Relaxed surfaces of Ni (Fm-3m)

Miller indices refer to the conventional cell with roughly a = 3.5 Å. A slab's termination, or an adsorbate's site, needn't be the most stable one. Unless it was free, the lattice is the bulk crystal's, which may come from another functional.

A (111) slab with CO2H added as an adsorbate (CHNi35O2, net moment 23.1 μB), relaxed in RPBE with the first 21 atoms held:
39
Lattice="-1.2562 6.5272 0 -6.2808 2.1757 0 0 0 22.1853" pbc="T T F"
Ni 0 0 5.766
Ni -3.769 2.176 5.766
Ni -1.256 2.176 5.766
Ni -5.025 4.351 5.766
Ni -2.512 4.351 5.766
Ni -6.281 6.527 5.766
Ni -3.769 6.527 5.766
Ni -2.512 1.45 7.791
Ni -6.281 3.626 7.791
Ni -3.769 3.626 7.791
Ni -1.256 3.626 7.791
Ni -5.025 5.802 7.791
Ni -2.512 5.802 7.791
Ni -6.281 7.978 7.791
Ni -1.256 0.725 9.843
Ni -5.025 2.901 9.843
Ni -2.512 2.901 9.843
Ni -6.281 5.077 9.843
Ni -3.769 5.077 9.843
Ni -1.256 5.077 9.843
Ni -5.025 7.252 9.843
Ni -6.281 2.197 11.913
Ni -3.769 2.173 11.877
Ni -1.249 2.182 11.9
Ni -5.03 4.341 11.904
Ni -2.496 4.345 11.896
Ni -6.293 6.521 11.893
Ni -3.769 6.523 11.876
Ni -2.534 1.437 13.884
Ni -3.754 3.619 13.893
Ni -5.004 5.822 13.887
Ni -2.522 5.784 13.886
Ni -6.275 7.978 13.897
Ni -6.271 3.603 14.032
Ni -1.251 3.629 14.047
C -0.884 3.064 15.799
O -6.56 4.15 15.988
H -1.694 4.558 16.613
O -1.246 3.742 16.909

A (111) slab with CO2H added as an adsorbate (CHNi35O2, net moment 24.2 μB), relaxed in RPBE with the first 21 atoms held:
39
Lattice="-1.2562 6.5272 0 -6.2808 2.1757 0 0 0 22.1853" pbc="T T F"
Ni 0 0 5.766
Ni -3.769 2.176 5.766
Ni -1.256 2.176 5.766
Ni -5.025 4.351 5.766
Ni -2.512 4.351 5.766
Ni -6.281 6.527 5.766
Ni -3.769 6.527 5.766
Ni -2.512 1.45 7.791
Ni -6.281 3.626 7.791
Ni -3.769 3.626 7.791
Ni -1.256 3.626 7.791
Ni -5.025 5.802 7.791
Ni -2.512 5.802 7.791
Ni -6.281 7.978 7.791
Ni -1.256 0.725 9.843
Ni -5.025 2.901 9.843
Ni -2.512 2.901 9.843
Ni -6.281 5.077 9.843
Ni -3.769 5.077 9.843
Ni -1.256 5.077 9.843
Ni -5.025 7.252 9.843
Ni -3.77 2.179 11.867
Ni -1.258 2.175 11.868
Ni -5.03 4.367 11.899
Ni -2.509 4.37 11.899
Ni -6.26 6.518 11.907
Ni -3.767 6.511 11.926
Ni -1.272 6.514 11.908
Ni -2.513 1.48 13.871
Ni -6.286 3.628 13.879
Ni -3.771 3.603 13.869
Ni -1.262 3.614 13.877
Ni -6.27 7.989 13.878
Ni -5.039 5.8 14.059
Ni -2.496 5.8 14.059
O -4.91 5.791 16.05
O -2.625 5.791 16.05
C -3.768 5.787 16.608
H -3.768 5.779 17.716
